Relaxed point defects in MgZnSn2As4 (I-4)

Each is one defect in a periodic cell, named by the atoms that it adds and removes. Nearby atoms may have rearranged, and its site needn't be the most stable one. Unless it was free, the lattice is the bulk crystal's, which may come from another functional.

Mn in place of one Sn atom (As24Mg6MnSn11Zn6, atomic moments summing to 3.1 μB), relaxed in r2SCAN+rVV10:
48
Lattice="2.9711 -8.9134 -5.9239 2.9711 8.9134 -5.9239 8.9134 -2.9711 5.9239" pbc="T T T"
Zn 5.925 -2.96 -8.9
Zn 5.949 2.979 -8.86
As 4.505 -4.37 -7.468
As 7.37 -1.551 -7.457
As 4.526 1.563 -7.414
Sn 5.954 -5.971 -5.987
Mg 8.952 -3.032 -6.035
Sn 5.976 0.016 -5.857
Sn 11.875 0.007 -5.922
Mg 8.878 2.943 -5.835
Mg 3.013 2.975 -5.831
Sn 5.947 5.895 -5.844
As 7.502 -4.514 -4.458
As 4.387 -7.353 -4.404
As 13.439 -4.498 -4.433
As 4.382 -1.466 -4.397
As 10.313 -1.476 -4.434
As 4.477 4.438 -4.25
As 7.421 1.485 -4.249
Sn 5.944 -8.891 -2.956
Zn 8.888 -5.942 -2.995
Sn 5.951 -3.006 -2.965
Zn 8.94 -0.019 -2.968
Sn 11.895 -2.971 -2.94
Zn 2.969 -0.07 -2.912
Mn 5.95 2.964 -2.927
Sn 11.881 2.95 -2.921
As 4.404 1.504 -1.716
As 7.478 4.45 -1.714
As 10.353 -10.445 -1.531
As 7.469 -7.318 -1.499
As 4.415 -4.55 -1.489
As 10.329 -4.547 -1.544
As 1.545 -1.459 -1.473
As 7.489 -1.424 -1.537
As 10.35 1.375 -1.488
Mg 5.906 0.07 -0.124
Sn 8.888 3.005 -0.053
Mg 11.865 -5.952 -0.006
Sn 8.908 -2.994 0.006
Mg 0.013 0.019 -0.01
As 10.465 -7.484 1.542
As 4.553 -1.47 1.49
As 7.332 1.546 1.474
As 7.352 -4.404 1.566
As 10.468 -1.575 1.552
Sn 8.906 0.019 2.932
Zn 5.942 -2.908 2.965
